Computed properties of Sc2CH2 (I-4m2)

This crystal was built from Y2CH2 (I-4m2; itself a randomly generated crystal) by replacing Y by Sc.

VASP relaxed the cell in r2SCAN, with PBE PAW potentials (H, C, Sc_sv), a 520 eV cutoff, Gaussian smearing of 0.02 eV. That geometry also served for the hybrid PBE0 (VASP). A copy was also relaxed with PBEsol (VASP) and the machine-learned potential PET-OMAD-S.

Computing times, on virtual CPUs of a shared Intel Xeon server
Method | k-points | One run
r2SCAN (VASP) | 7×7×7 | not given
PBEsol (VASP) | 7×7×7 | not given
SCAN (GPAW) | 7×7×7 | 4.5 min on 2 CPUs
PBE0 (VASP) | 4×4×4 | not given
PET-OMAD-S | n/a | under 1 s on 1 CPU
One run is the wall time to compute the 5-atom cell from scratch, at fixed geometry with those k-points, plus any analysis of its bands, orbitals and charges, which differs between methods.

A machine-learned potential finds that this structure, once disturbed, distorts and gains at least 130 meV per atom. The formation energy's elemental references include diamond-cubic C.

The crystal is tetragonal (I-4m2). Its primitive cell in POSCAR format:
Sc2CH2
1.0
0 -3.8934 0
-3.8934 0 0
1.9467 -1.9467 -5.6704
H C Sc
2 1 2
Direct
0 0 0
0.25 0.25 0.5
0.5 0.5 0
0.423 0.077 0.1541
0.077 0.423 0.8459

Sc has 2 C at 2.13 and 3 H at 1.96 to 2.13 Å.

At 0 K, r2SCAN finds no imaginary vibration at the zone centre, though PBEsol finds it unstable against strain.

Property | r2SCAN | PBE0 | PBEsol | PET-OMAD-S
Band gap (eV) | 1.04 | 2.27 | 0.77 | n/a
Formation energy (eV/atom) | −0.369 | n/a | −0.240 | −0.219
Volume per atom (Å³) | 17.19 | n/a | 16.73 | 16.91
Harmonic-mean electron mass (m_e) | 1.932 | n/a | 2.041 | n/a
Harmonic-mean hole mass (m_e) | 0.61 | n/a | 0.54 | n/a
Highest TO phonon at Γ (cm⁻¹) | 1662 | n/a | 1656 | 1593

In r2SCAN the gap is indirect; the valence edge is mainly C p; the conduction edge is mainly Sc d.